Relaxed structures from a DFT study of these cases:
- MoOCl4 adsorbed on a full inhibitor layer of pyridine (bound by pyridine → C5H4N* + ½ H2; 4.5 per nm²) on bare TiN(100)
- the reaction MoOCl4 → MoOCl3* + Cl* at a full inhibitor layer of pyridine (bound by pyridine → C5H4N* + ½ H2; 4.5 per nm²) on bare TiN(100)
- MoOCl4 adsorbed on a full inhibitor layer of pyridine (bound by pyridine → C5H4N* + ½ H2; 4.5 per nm²), less one molecule per cell, on bare TiN(100)
- the reaction MoOCl4 → MoOCl3* + Cl* at a full inhibitor layer of pyridine (bound by pyridine → C5H4N* + ½ H2; 4.5 per nm²), less one molecule per cell, on bare TiN(100)

They can include metastable forms and reference structures, such as a clean host or a free molecule. Learned potentials proposed many of the starting structures, and made any amorphous part.

A slab (C40Cl4H32MoN88OTi80, net moment 1.8 μB), relaxed in r2SCAN+rVV10 with the first 80 atoms held:
246
Lattice="13.3585 0 0 0 13.3585 0 0 0 27.5" pbc="T T F"
N 0 0 6
N 6.679 0 6
Ti 4.676 0.668 6
Ti 11.355 0.668 6
N 2.672 1.336 6
N 9.351 1.336 6
Ti 0.668 2.004 6
Ti 7.347 2.004 6
N 5.343 2.672 6
N 12.023 2.672 6
Ti 3.34 3.34 6
Ti 10.019 3.34 6
N 1.336 4.008 6
N 8.015 4.008 6
Ti 6.011 4.676 6
Ti 12.691 4.676 6
N 4.008 5.343 6
N 10.687 5.343 6
Ti 2.004 6.011 6
Ti 8.683 6.011 6
N 0 6.679 6
N 6.679 6.679 6
Ti 4.676 7.347 6
Ti 11.355 7.347 6
N 2.672 8.015 6
N 9.351 8.015 6
Ti 0.668 8.683 6
Ti 7.347 8.683 6
N 5.343 9.351 6
N 12.023 9.351 6
Ti 3.34 10.019 6
Ti 10.019 10.019 6
N 1.336 10.687 6
N 8.015 10.687 6
Ti 6.011 11.355 6
Ti 12.691 11.355 6
N 4.008 12.023 6
N 10.687 12.023 6
Ti 2.004 12.691 6
Ti 8.683 12.691 6
Ti 0 0 8.112
Ti 6.679 0 8.112
N 4.676 0.668 8.112
N 11.355 0.668 8.112
Ti 2.672 1.336 8.112
Ti 9.351 1.336 8.112
N 0.668 2.004 8.112
N 7.347 2.004 8.112
Ti 5.343 2.672 8.112
Ti 12.023 2.672 8.112
N 3.34 3.34 8.112
N 10.019 3.34 8.112
Ti 1.336 4.008 8.112
Ti 8.015 4.008 8.112
N 6.011 4.676 8.112
N 12.691 4.676 8.112
Ti 4.008 5.343 8.112
Ti 10.687 5.343 8.112
N 2.004 6.011 8.112
N 8.683 6.011 8.112
Ti 0 6.679 8.112
Ti 6.679 6.679 8.112
N 4.676 7.347 8.112
N 11.355 7.347 8.112
Ti 2.672 8.015 8.112
Ti 9.351 8.015 8.112
N 0.668 8.683 8.112
N 7.347 8.683 8.112
Ti 5.343 9.351 8.112
Ti 12.023 9.351 8.112
N 3.34 10.019 8.112
N 10.019 10.019 8.112
Ti 1.336 10.687 8.112
Ti 8.015 10.687 8.112
N 6.011 11.355 8.112
N 12.691 11.355 8.112
Ti 4.008 12.023 8.112
Ti 10.687 12.023 8.112
N 2.004 12.691 8.112
N 8.683 12.691 8.112
Ti 4.675 0.655 10.237
Ti 11.369 0.675 10.225
Ti 0.666 1.991 10.249
Ti 7.33 2.003 10.229
N 5.338 2.665 10.245
Ti 3.334 3.297 10.244
Ti 10.032 3.382 10.237
Ti 6.034 4.669 10.218
Ti 12.69 4.679 10.247
N 4.002 5.328 10.242
Ti 1.972 6.003 10.219
Ti 8.686 6.034 10.246
N 6.68 6.675 10.239
Ti 4.678 7.341 10.221
Ti 11.358 7.348 10.248
N 2.673 8.007 10.237
Ti 0.67 8.676 10.229
Ti 7.362 8.681 10.233
N 5.341 9.356 10.248
Ti 3.315 10.021 10.228
Ti 10.012 10.035 10.24
N 1.33 10.683 10.244
Ti 6.024 11.377 10.243
Ti 12.689 11.354 10.231
N 4.004 12.017 10.246
N 10.682 12.033 10.242
Ti 1.991 12.695 10.247
Ti 8.671 12.674 10.228
N 6.681 0.005 10.257
N 2.671 1.319 10.263
N 9.352 1.347 10.25
N 12.029 2.682 10.257
N 1.334 3.993 10.254
N 8.025 4.017 10.252
N 10.691 5.36 10.269
N 13.355 6.681 10.255
N 9.358 8.029 10.274
N 12.018 9.351 10.255
N 8.01 10.684 10.251
N 13.354 13.356 10.26
N 4.685 0.66 12.233
Ti 9.36 1.357 12.233
Ti 4.002 5.329 12.223
N 0.677 8.668 12.217
Ti 5.337 9.341 12.236
N 12.674 11.364 12.225
N 11.339 0.73 12.267
N 0.692 1.943 12.299
N 7.39 2.047 12.268
N 5.974 4.641 12.257
N 12.695 4.72 12.267
N 2.023 5.956 12.268
N 8.708 6.048 12.275
Ti 2.694 8.005 12.342
N 7.3 8.65 12.27
N 10.038 10.043 12.333
N 1.957 12.65 12.31
Ti 6.692 0.033 12.448
Ti 5.33 2.669 12.365
Ti 12.024 2.694 12.438
N 3.339 3.322 12.439
N 10.023 3.345 12.398
Ti 1.364 3.972 12.372
Ti 8.023 4.028 12.371
Ti 6.645 6.669 12.406
N 4.674 7.332 12.388
N 11.37 7.39 12.367
Ti 9.322 8.05 12.415
Ti 12.019 9.358 12.382
N 3.337 10.008 12.405
Ti 1.333 10.67 12.43
Ti 7.987 10.702 12.418
N 6.006 11.355 12.411
Ti 4.012 11.992 12.353
Ti 10.658 12.028 12.407
N 8.675 12.71 12.405
Ti 13.321 13.342 12.407
Ti 2.681 1.28 12.469
Ti 10.698 5.38 12.451
Ti 0.043 6.693 12.474
N 5.71 2.079 14.417
N 0.727 3.638 14.41
N 7.663 4.726 14.408
C 6.929 5.883 14.42
N 2.2 7.594 14.382
N 12.693 9.676 14.394
C 8.114 9.92 14.445
C 0.56 10.273 14.444
C 11.277 12.509 14.422
N 3.75 12.57 14.394
C 3.131 0.426 14.508
C 6.468 0.937 14.474
C 12.834 3.089 14.452
C 0.943 7.064 14.491
N 8.815 8.748 14.529
N 12.532 13.05 14.467
Cl 10.797 5.509 14.756
H 3.97 8.203 15.244
H 4.67 10.935 15.251
H 4.79 3.657 15.378
H 2.371 4.409 15.397
C 2.989 7.784 15.445
H 11.078 8.861 15.366
C 5.399 2.767 15.519
H 8.714 3.29 15.46
C 1.392 3.955 15.527
C 8.105 4.185 15.544
C 12.028 9.352 15.506
H 6.92 11.323 15.529
C 4.183 11.884 15.458
C 13.064 0.047 15.639
H 0.708 0.449 15.606
C 7.531 10.433 15.606
H 9.562 11.955 15.568
C 10.553 12.392 15.606
C 7.019 0.605 15.716
C 12.257 2.892 15.706
C 6.552 6.411 15.651
H 9.546 7.228 15.722
H 5.969 7.327 15.677
C 8.999 8.163 15.721
C 1.096 10.529 15.703
C 2.948 0.908 15.808
H 11.254 2.486 15.778
C 0.484 6.789 15.781
H 2.066 10.999 15.777
H 7.704 13.129 15.782
H 2.468 1.868 15.949
H 12.845 6.389 15.914
C 2.58 7.476 16.729
C 5.847 2.401 16.776
C 0.864 3.734 16.786
C 7.789 4.712 16.786
C 6.973 5.826 16.843
C 12.519 9.611 16.77
C 7.751 9.846 16.849
C 4.017 12.34 16.751
C 11.094 12.792 16.823
C 12.385 13.288 16.841
C 3.374 0.2 16.924
C 6.71 1.321 16.867
C 12.945 3.201 16.873
C 1.29 6.991 16.895
C 8.528 8.701 16.91
C 0.406 10.213 16.866
H 5.572 2.987 17.643
H 3.247 7.635 17.568
H 11.942 9.326 17.641
H 4.379 11.756 17.588
H 1.432 4.001 17.668
H 8.149 4.226 17.68
H 10.521 12.711 17.741
H 12.86 0.253 17.758
H 7.149 1.049 17.821
H 12.479 3.026 17.835
H 6.697 6.244 17.805
H 8.741 8.188 17.84
H 7.326 10.277 17.75
H 0.84 10.432 17.836
H 3.222 0.605 17.919
H 0.904 6.762 17.883
Cl 11.135 6.143 18.279
Cl 9.94 2.551 18.691
Mo 10.385 4.562 19.82
Cl 8.216 5.245 20.319
O 11.405 4.329 21.122

A slab (C40Cl4H32MoN88OTi80), relaxed in r2SCAN+rVV10 with the first 80 atoms held:
246
Lattice="13.3585 0 0 0 13.3585 0 0 0 27.5" pbc="T T F"
N 0 0 6
N 6.679 0 6
Ti 4.676 0.668 6
Ti 11.355 0.668 6
N 2.672 1.336 6
N 9.351 1.336 6
Ti 0.668 2.004 6
Ti 7.347 2.004 6
N 5.343 2.672 6
N 12.023 2.672 6
Ti 3.34 3.34 6
Ti 10.019 3.34 6
N 1.336 4.008 6
N 8.015 4.008 6
Ti 6.011 4.676 6
Ti 12.691 4.676 6
N 4.008 5.343 6
N 10.687 5.343 6
Ti 2.004 6.011 6
Ti 8.683 6.011 6
N 0 6.679 6
N 6.679 6.679 6
Ti 4.676 7.347 6
Ti 11.355 7.347 6
N 2.672 8.015 6
N 9.351 8.015 6
Ti 0.668 8.683 6
Ti 7.347 8.683 6
N 5.343 9.351 6
N 12.023 9.351 6
Ti 3.34 10.019 6
Ti 10.019 10.019 6
N 1.336 10.687 6
N 8.015 10.687 6
Ti 6.011 11.355 6
Ti 12.691 11.355 6
N 4.008 12.023 6
N 10.687 12.023 6
Ti 2.004 12.691 6
Ti 8.683 12.691 6
Ti 0 0 8.112
Ti 6.679 0 8.112
N 4.676 0.668 8.112
N 11.355 0.668 8.112
Ti 2.672 1.336 8.112
Ti 9.351 1.336 8.112
N 0.668 2.004 8.112
N 7.347 2.004 8.112
Ti 5.343 2.672 8.112
Ti 12.023 2.672 8.112
N 3.34 3.34 8.112
N 10.019 3.34 8.112
Ti 1.336 4.008 8.112
Ti 8.015 4.008 8.112
N 6.011 4.676 8.112
N 12.691 4.676 8.112
Ti 4.008 5.343 8.112
Ti 10.687 5.343 8.112
N 2.004 6.011 8.112
N 8.683 6.011 8.112
Ti 0 6.679 8.112
Ti 6.679 6.679 8.112
N 4.676 7.347 8.112
N 11.355 7.347 8.112
Ti 2.672 8.015 8.112
Ti 9.351 8.015 8.112
N 0.668 8.683 8.112
N 7.347 8.683 8.112
Ti 5.343 9.351 8.112
Ti 12.023 9.351 8.112
N 3.34 10.019 8.112
N 10.019 10.019 8.112
Ti 1.336 10.687 8.112
Ti 8.015 10.687 8.112
N 6.011 11.355 8.112
N 12.691 11.355 8.112
Ti 4.008 12.023 8.112
Ti 10.687 12.023 8.112
N 2.004 12.691 8.112
N 8.683 12.691 8.112
Ti 11.379 0.678 10.211
N 2.669 1.331 10.201
N 9.345 1.335 10.241
Ti 7.318 2.001 10.232
N 12.041 2.678 10.242
Ti 10.021 3.352 10.22
N 8.011 4.014 10.246
Ti 5.995 4.669 10.245
Ti 12.722 4.665 10.231
N 10.692 5.355 10.24
Ti 8.657 6.032 10.214
N 0.007 6.681 10.242
N 6.672 6.673 10.241
Ti 4.671 7.314 10.225
Ti 11.366 7.371 10.236
N 2.674 8.005 10.247
N 9.358 8.024 10.238
Ti 0.673 8.678 10.222
Ti 7.364 8.686 10.234
N 5.339 9.349 10.247
Ti 3.314 10.03 10.23
Ti 10.012 10.036 10.229
N 1.336 10.699 10.249
Ti 6.028 11.376 10.245
Ti 12.702 11.355 10.237
N 4.009 12.015 10.237
N 10.687 12.034 10.236
Ti 8.67 12.666 10.234
N 0.005 0.004 10.267
N 6.663 0.006 10.259
Ti 4.629 0.664 10.271
Ti 0.708 1.986 10.29
N 5.331 2.661 10.265
Ti 3.325 3.298 10.282
N 1.342 3.987 10.285
N 3.999 5.32 10.269
Ti 2.003 5.987 10.254
N 12.022 9.361 10.25
N 8.013 10.682 10.264
Ti 2.006 12.725 10.267
N 11.335 0.737 12.233
Ti 9.349 1.351 12.224
N 12.682 4.734 12.24
Ti 10.697 5.365 12.225
N 0.663 8.687 12.203
Ti 5.337 9.335 12.225
N 12.683 11.384 12.218
N 4.592 0.666 12.32
N 7.39 2.037 12.253
N 5.981 4.643 12.276
N 2.012 5.966 12.272
N 8.722 6.037 12.255
Ti 9.357 8.017 12.342
N 7.311 8.652 12.284
N 10.05 10.044 12.31
Ti 4.014 12.002 12.34
Ti 13.351 0.021 12.399
N 0.719 1.942 12.379
Ti 5.319 2.668 12.385
Ti 11.965 2.696 12.387
N 3.328 3.284 12.4
N 10.015 3.356 12.398
Ti 1.346 3.922 12.436
Ti 8.045 4.019 12.352
Ti 0.008 6.711 12.429
Ti 6.676 6.665 12.402
N 4.677 7.351 12.369
N 11.363 7.352 12.418
Ti 2.685 8.011 12.357
Ti 12.007 9.379 12.375
N 3.335 10.002 12.384
Ti 1.329 10.656 12.419
N 6.031 11.334 12.377
Ti 10.665 12.042 12.383
N 1.991 12.695 12.392
N 8.679 12.695 12.412
Ti 6.718 13.344 12.4
Ti 3.996 5.349 12.451
Ti 8.013 10.645 12.469
Ti 2.779 1.171 13.159
C 6.469 0.817 14.382
N 5.825 2.011 14.415
C 12.514 3.257 14.385
N 7.803 4.754 14.413
C 7.082 5.917 14.428
C 0.784 7.196 14.44
N 2.046 7.713 14.38
N 9.031 8.544 14.405
N 12.58 9.878 14.396
C 0.518 10.291 14.4
N 4.12 12.1 14.45
C 11.248 12.63 14.383
N 0.425 3.751 14.493
C 8.351 9.733 14.545
N 12.485 13.205 14.456
Cl 3.933 5.327 14.729
C 3.228 13.039 14.832
H 5.466 10.6 14.889
O 2.954 2.127 15.174
H 9.948 6.888 15.231
H 3.762 8.347 15.33
C 4.736 11.285 15.315
H 10.688 2.86 15.41
H 8.78 3.263 15.448
H 10.823 9.629 15.424
H 9.451 12.195 15.434
C 11.684 3.274 15.501
H 5.311 3.709 15.5
C 8.242 4.199 15.548
C 9.427 7.816 15.455
C 2.757 7.967 15.481
C 11.865 9.875 15.523
H 7.545 12.733 15.525
C 10.427 12.651 15.508
C 7.004 0.307 15.572
C 12.893 0.402 15.601
H 0.484 0.924 15.578
C 5.716 2.707 15.569
C 1.116 10.546 15.625
H 2.171 10.751 15.64
C 0.874 4.18 15.673
H 1.89 4.548 15.704
C 6.725 6.443 15.67
C 0.214 7.049 15.703
H 6.104 7.332 15.704
H 12.554 6.684 15.783
C 8.041 10.102 15.861
H 7.456 10.994 16.041
C 2.796 12.977 16.18
H 1.867 0.068 16.488
C 12.136 3.752 16.727
C 2.249 7.762 16.749
C 4.474 11.319 16.672
C 10.858 13.206 16.705
C 12.125 0.4 16.758
C 6.84 0.96 16.772
Mo 3.514 1.975 16.835
C 6.182 2.195 16.77
C 0.082 4.191 16.816
C 7.976 4.742 16.793
C 9.204 8.21 16.762
C 12.401 10.214 16.75
C 0.39 10.529 16.807
C 7.161 5.864 16.853
C 0.938 7.325 16.857
C 8.476 9.372 16.964
C 3.437 12.137 17.094
H 5.016 10.678 17.356
H 12.52 0.866 17.648
H 11.488 3.751 17.599
H 9.566 7.603 17.581
H 2.86 7.959 17.621
H 11.767 10.228 17.628
H 10.215 13.212 17.58
H 7.209 0.548 17.704
H 6.114 2.798 17.662
Cl 3.703 4.12 17.743
H 8.349 4.257 17.686
H 0.516 4.538 17.743
H 6.878 6.286 17.811
H 0.487 7.187 17.833
H 0.866 10.769 17.753
H 8.245 9.709 17.969
Cl 1.51 1.789 18.07
H 3.097 12.118 18.121
Cl 4.489 0.956 18.851

A slab (C35Cl4H28MoN87OTi80), relaxed in r2SCAN+rVV10 with the first 80 atoms held:
236
Lattice="13.3585 0 0 0 13.3585 0 0 0 27.5" pbc="T T F"
N 0 0 6
N 6.679 0 6
Ti 4.676 0.668 6
Ti 11.355 0.668 6
N 2.672 1.336 6
N 9.351 1.336 6
Ti 0.668 2.004 6
Ti 7.347 2.004 6
N 5.343 2.672 6
N 12.023 2.672 6
Ti 3.34 3.34 6
Ti 10.019 3.34 6
N 1.336 4.008 6
N 8.015 4.008 6
Ti 6.011 4.676 6
Ti 12.691 4.676 6
N 4.008 5.343 6
N 10.687 5.343 6
Ti 2.004 6.011 6
Ti 8.683 6.011 6
N 0 6.679 6
N 6.679 6.679 6
Ti 4.676 7.347 6
Ti 11.355 7.347 6
N 2.672 8.015 6
N 9.351 8.015 6
Ti 0.668 8.683 6
Ti 7.347 8.683 6
N 5.343 9.351 6
N 12.023 9.351 6
Ti 3.34 10.019 6
Ti 10.019 10.019 6
N 1.336 10.687 6
N 8.015 10.687 6
Ti 6.011 11.355 6
Ti 12.691 11.355 6
N 4.008 12.023 6
N 10.687 12.023 6
Ti 2.004 12.691 6
Ti 8.683 12.691 6
Ti 0 0 8.112
Ti 6.679 0 8.112
N 4.676 0.668 8.112
N 11.355 0.668 8.112
Ti 2.672 1.336 8.112
Ti 9.351 1.336 8.112
N 0.668 2.004 8.112
N 7.347 2.004 8.112
Ti 5.343 2.672 8.112
Ti 12.023 2.672 8.112
N 3.34 3.34 8.112
N 10.019 3.34 8.112
Ti 1.336 4.008 8.112
Ti 8.015 4.008 8.112
N 6.011 4.676 8.112
N 12.691 4.676 8.112
Ti 4.008 5.343 8.112
Ti 10.687 5.343 8.112
N 2.004 6.011 8.112
N 8.683 6.011 8.112
Ti 0 6.679 8.112
Ti 6.679 6.679 8.112
N 4.676 7.347 8.112
N 11.355 7.347 8.112
Ti 2.672 8.015 8.112
Ti 9.351 8.015 8.112
N 0.668 8.683 8.112
N 7.347 8.683 8.112
Ti 5.343 9.351 8.112
Ti 12.023 9.351 8.112
N 3.34 10.019 8.112
N 10.019 10.019 8.112
Ti 1.336 10.687 8.112
Ti 8.015 10.687 8.112
N 6.011 11.355 8.112
N 12.691 11.355 8.112
Ti 4.008 12.023 8.112
Ti 10.687 12.023 8.112
N 2.004 12.691 8.112
N 8.683 12.691 8.112
N 0.001 0.003 10.25
Ti 4.682 0.658 10.246
Ti 11.371 0.671 10.222
N 9.35 1.331 10.245
Ti 7.326 2.005 10.218
N 12.03 2.678 10.243
Ti 10.029 3.345 10.225
N 8.019 4.013 10.234
Ti 6.01 4.672 10.245
Ti 12.72 4.672 10.222
N 10.688 5.346 10.239
Ti 8.656 6.039 10.215
N 0 6.675 10.24
Ti 4.676 7.332 10.248
Ti 11.354 7.343 10.226
Ti 0.679 8.648 10.186
N 12.013 9.356 10.226
Ti 3.364 10.013 10.243
Ti 9.982 10.041 10.217
N 1.338 10.693 10.23
Ti 12.665 11.38 10.209
N 10.681 12.033 10.243
Ti 2.011 12.724 10.229
Ti 8.679 12.665 10.237
N 6.683 13.354 10.248
N 2.676 1.337 10.254
Ti 0.663 1.997 10.253
N 5.336 2.67 10.271
Ti 3.336 3.321 10.268
N 1.342 3.998 10.275
N 4.002 5.333 10.268
Ti 1.996 6.003 10.253
N 6.673 6.674 10.261
N 2.676 8.009 10.26
N 9.349 8.027 10.252
Ti 7.333 8.684 10.265
N 5.341 9.346 10.281
N 8 10.678 10.267
Ti 6.016 11.355 10.261
N 4.01 12.018 10.267
N 4.699 0.665 12.244
Ti 9.36 1.341 12.23
N 7.395 2.038 12.25
Ti 10.689 5.357 12.224
N 0.626 8.727 12.182
Ti 12.024 9.349 12.201
Ti 1.334 10.694 12.202
N 11.341 0.705 12.289
N 0.684 1.967 12.326
Ti 8.033 3.996 12.332
N 5.999 4.648 12.302
N 12.676 4.72 12.274
N 2.002 5.997 12.335
N 8.733 6.04 12.252
N 4.664 7.327 12.321
N 7.316 8.635 12.315
N 10.053 10.048 12.27
N 12.706 11.315 12.261
N 1.962 12.665 12.295
Ti 2.672 1.326 12.436
Ti 5.357 2.652 12.416
Ti 12.009 2.674 12.409
N 3.335 3.319 12.426
N 10.025 3.344 12.388
Ti 1.316 3.993 12.415
Ti 4.001 5.359 12.359
Ti 0.009 6.671 12.412
N 11.352 7.356 12.393
Ti 2.625 8.033 12.373
Ti 9.373 8.043 12.373
Ti 5.306 9.299 12.375
N 3.311 10.022 12.385
N 6.01 11.35 12.439
Ti 4.003 12.019 12.399
Ti 10.684 12.02 12.418
N 8.689 12.691 12.406
Ti 13.338 13.344 12.377
Ti 6.702 13.352 12.414
Ti 6.724 6.646 12.46
Ti 7.991 10.672 12.452
C 6.634 0.822 14.415
N 7.915 4.64 14.371
C 0.574 7.365 14.433
N 1.673 8.171 14.381
N 9.17 8.776 14.433
N 12.679 12.939 14.441
C 3.118 0.621 14.455
N 5.899 1.972 14.497
C 12.658 3.079 14.451
N 0.493 3.745 14.498
C 7.313 5.867 14.479
C 8.35 9.872 14.477
C 11.452 12.337 14.454
N 3.673 12.731 14.457
Cl 4.04 5.448 14.858
Cl 5.06 8.85 14.985
H 2.673 9.832 15.09
H 8.954 3.075 15.216
C 1.795 9.211 15.219
C 8.502 4.042 15.412
H 10.309 7.376 15.422
H 0.927 0.334 15.483
C 7.337 0.392 15.543
C 13.07 7.509 15.524
H 4.51 11.169 15.527
H 7.991 12.893 15.452
H 11.068 2.249 15.627
H 1.898 4.756 15.627
H 12.258 6.8 15.638
C 9.674 8.245 15.551
C 4.048 12.148 15.605
C 13.328 13.201 15.579
C 2.973 1.281 15.678
H 2.572 2.288 15.688
C 5.768 2.6 15.672
C 11.99 2.823 15.651
H 5.166 3.499 15.687
C 0.968 4.204 15.664
C 7.314 6.448 15.746
C 7.906 10.288 15.735
H 9.938 11.514 15.719
C 10.904 11.999 15.692
H 7.149 11.061 15.798
H 6.926 7.454 15.865
C 0.866 9.485 16.208
C 13.191 8.579 16.403
Mo 4.398 7.081 16.645
C 8.521 4.602 16.677
C 7.208 1.047 16.762
C 6.379 2.154 16.835
C 7.896 5.825 16.847
C 9.375 8.737 16.81
H 0.988 10.362 16.831
C 3.88 12.755 16.838
C 12.818 12.874 16.825
C 3.342 0.677 16.872
C 12.495 3.27 16.866
C 0.32 3.993 16.872
C 8.423 9.741 16.903
C 11.578 12.256 16.881
O 2.842 7.428 17.057
H 12.473 8.727 17.201
H 8.992 4.076 17.498
H 7.747 0.697 17.637
H 6.225 2.712 17.749
H 9.816 8.283 17.689
H 4.197 12.237 17.734
H 0.032 13.108 17.715
H 3.231 1.208 17.812
H 11.969 3.063 17.793
H 0.752 4.391 17.781
H 7.852 6.307 17.817
H 11.139 11.974 17.833
H 8.081 10.09 17.87
Cl 4.818 5.185 17.98
Cl 5.665 8.349 18.175

A slab (C35Cl4H28MoN87OTi80, net moment 0.6 μB), relaxed in r2SCAN+rVV10 with the first 80 atoms held:
236
Lattice="13.3585 0 0 0 13.3585 0 0 0 27.5" pbc="T T F"
N 0 0 6
N 6.679 0 6
Ti 4.676 0.668 6
Ti 11.355 0.668 6
N 2.672 1.336 6
N 9.351 1.336 6
Ti 0.668 2.004 6
Ti 7.347 2.004 6
N 5.343 2.672 6
N 12.023 2.672 6
Ti 3.34 3.34 6
Ti 10.019 3.34 6
N 1.336 4.008 6
N 8.015 4.008 6
Ti 6.011 4.676 6
Ti 12.691 4.676 6
N 4.008 5.343 6
N 10.687 5.343 6
Ti 2.004 6.011 6
Ti 8.683 6.011 6
N 0 6.679 6
N 6.679 6.679 6
Ti 4.676 7.347 6
Ti 11.355 7.347 6
N 2.672 8.015 6
N 9.351 8.015 6
Ti 0.668 8.683 6
Ti 7.347 8.683 6
N 5.343 9.351 6
N 12.023 9.351 6
Ti 3.34 10.019 6
Ti 10.019 10.019 6
N 1.336 10.687 6
N 8.015 10.687 6
Ti 6.011 11.355 6
Ti 12.691 11.355 6
N 4.008 12.023 6
N 10.687 12.023 6
Ti 2.004 12.691 6
Ti 8.683 12.691 6
Ti 0 0 8.112
Ti 6.679 0 8.112
N 4.676 0.668 8.112
N 11.355 0.668 8.112
Ti 2.672 1.336 8.112
Ti 9.351 1.336 8.112
N 0.668 2.004 8.112
N 7.347 2.004 8.112
Ti 5.343 2.672 8.112
Ti 12.023 2.672 8.112
N 3.34 3.34 8.112
N 10.019 3.34 8.112
Ti 1.336 4.008 8.112
Ti 8.015 4.008 8.112
N 6.011 4.676 8.112
N 12.691 4.676 8.112
Ti 4.008 5.343 8.112
Ti 10.687 5.343 8.112
N 2.004 6.011 8.112
N 8.683 6.011 8.112
Ti 0 6.679 8.112
Ti 6.679 6.679 8.112
N 4.676 7.347 8.112
N 11.355 7.347 8.112
Ti 2.672 8.015 8.112
Ti 9.351 8.015 8.112
N 0.668 8.683 8.112
N 7.347 8.683 8.112
Ti 5.343 9.351 8.112
Ti 12.023 9.351 8.112
N 3.34 10.019 8.112
N 10.019 10.019 8.112
Ti 1.336 10.687 8.112
Ti 8.015 10.687 8.112
N 6.011 11.355 8.112
N 12.691 11.355 8.112
Ti 4.008 12.023 8.112
Ti 10.687 12.023 8.112
N 2.004 12.691 8.112
N 8.683 12.691 8.112
N 0.001 0.003 10.25
Ti 4.682 0.659 10.247
Ti 11.371 0.67 10.222
N 9.35 1.332 10.245
Ti 7.326 2.005 10.218
N 12.029 2.677 10.243
Ti 10.029 3.346 10.224
N 8.019 4.012 10.233
Ti 6.01 4.671 10.246
Ti 12.72 4.672 10.222
N 10.687 5.346 10.239
Ti 8.656 6.039 10.215
N 0 6.675 10.24
Ti 4.676 7.332 10.248
Ti 11.354 7.344 10.226
Ti 0.678 8.649 10.186
N 12.013 9.356 10.227
Ti 3.363 10.014 10.243
Ti 9.982 10.04 10.218
N 1.337 10.693 10.231
Ti 12.665 11.38 10.209
N 10.68 12.032 10.243
Ti 2.01 12.724 10.229
Ti 8.678 12.666 10.237
N 6.683 13.354 10.248
N 2.676 1.337 10.255
Ti 0.662 1.997 10.253
N 5.336 2.67 10.271
Ti 3.335 3.321 10.269
N 1.342 3.998 10.275
N 4.001 5.333 10.267
Ti 1.995 6.004 10.253
N 6.673 6.674 10.261
N 2.675 8.009 10.259
N 9.348 8.027 10.252
Ti 7.333 8.684 10.265
N 5.341 9.346 10.278
N 8 10.679 10.267
Ti 6.016 11.356 10.261
N 4.01 12.018 10.267
N 4.698 0.665 12.244
Ti 9.36 1.341 12.23
Ti 10.688 5.357 12.224
N 0.626 8.727 12.183
Ti 12.024 9.349 12.202
Ti 1.334 10.694 12.202
N 11.341 0.704 12.288
N 0.684 1.967 12.326
N 7.394 2.038 12.25
Ti 8.033 3.995 12.33
N 5.999 4.649 12.304
N 12.675 4.719 12.274
Ti 4 5.361 12.35
N 2.002 5.997 12.337
N 8.732 6.039 12.253
N 4.664 7.329 12.325
N 7.316 8.636 12.315
N 10.053 10.047 12.272
N 12.705 11.316 12.262
N 1.962 12.665 12.295
Ti 2.671 1.326 12.436
Ti 5.356 2.654 12.414
Ti 12.009 2.674 12.407
N 3.335 3.32 12.429
N 10.024 3.344 12.39
Ti 1.316 3.993 12.415
Ti 0.009 6.671 12.412
N 11.351 7.356 12.394
Ti 2.625 8.033 12.371
Ti 9.373 8.043 12.372
Ti 5.306 9.3 12.36
N 3.312 10.022 12.387
N 6.01 11.35 12.439
Ti 4.004 12.018 12.397
Ti 10.683 12.019 12.418
N 8.689 12.691 12.406
Ti 13.337 13.343 12.377
Ti 6.702 13.352 12.414
Ti 6.724 6.645 12.457
Ti 7.99 10.671 12.452
C 6.631 0.821 14.416
N 7.913 4.639 14.373
C 0.572 7.362 14.436
N 1.672 8.168 14.384
N 9.168 8.776 14.434
N 12.676 12.94 14.441
C 3.116 0.618 14.455
N 5.897 1.972 14.496
C 12.654 3.077 14.451
N 0.49 3.743 14.499
C 7.314 5.868 14.483
C 8.346 9.871 14.479
C 11.447 12.339 14.455
N 3.673 12.729 14.456
Cl 4.039 5.468 14.876
Cl 5.048 8.826 15.021
H 2.668 9.834 15.089
H 8.95 3.071 15.212
C 1.792 9.21 15.221
C 8.501 4.039 15.411
H 10.311 7.378 15.419
H 0.924 0.334 15.482
C 7.331 0.392 15.545
C 13.069 7.506 15.528
C 9.675 8.246 15.55
H 4.514 11.169 15.524
H 7.986 12.893 15.456
H 11.064 2.245 15.626
H 1.894 4.752 15.629
H 12.257 6.797 15.643
C 4.05 12.146 15.603
C 13.325 13.202 15.579
C 2.97 1.276 15.68
H 2.565 2.281 15.69
C 5.763 2.6 15.67
C 11.986 2.819 15.65
H 5.162 3.499 15.682
C 0.964 4.2 15.666
C 7.905 10.287 15.738
H 9.932 11.522 15.721
C 10.898 12.004 15.693
C 7.32 6.446 15.752
H 7.149 11.06 15.803
H 6.939 7.455 15.872
C 0.863 9.485 16.209
C 13.189 8.579 16.404
C 8.527 4.596 16.677
Mo 4.402 7.079 16.67
C 7.201 1.048 16.764
C 6.373 2.155 16.834
C 9.379 8.737 16.81
H 0.982 10.365 16.828
C 3.88 12.751 16.837
C 12.814 12.878 16.826
C 3.338 0.671 16.873
C 12.489 3.265 16.867
C 0.315 3.989 16.873
C 7.906 5.821 16.85
C 8.426 9.74 16.905
C 11.573 12.263 16.882
O 2.847 7.433 17.081
H 12.468 8.728 17.201
H 9.001 4.069 17.495
H 7.739 0.698 17.641
H 6.219 2.713 17.749
H 9.824 8.285 17.687
H 4.197 12.232 17.733
H 0.028 13.112 17.715
H 3.223 1.2 17.814
H 11.963 3.057 17.793
H 0.746 4.386 17.783
H 7.871 6.303 17.821
H 11.133 11.984 17.834
H 8.089 10.091 17.874
Cl 4.807 5.183 17.992
Cl 5.66 8.335 18.201
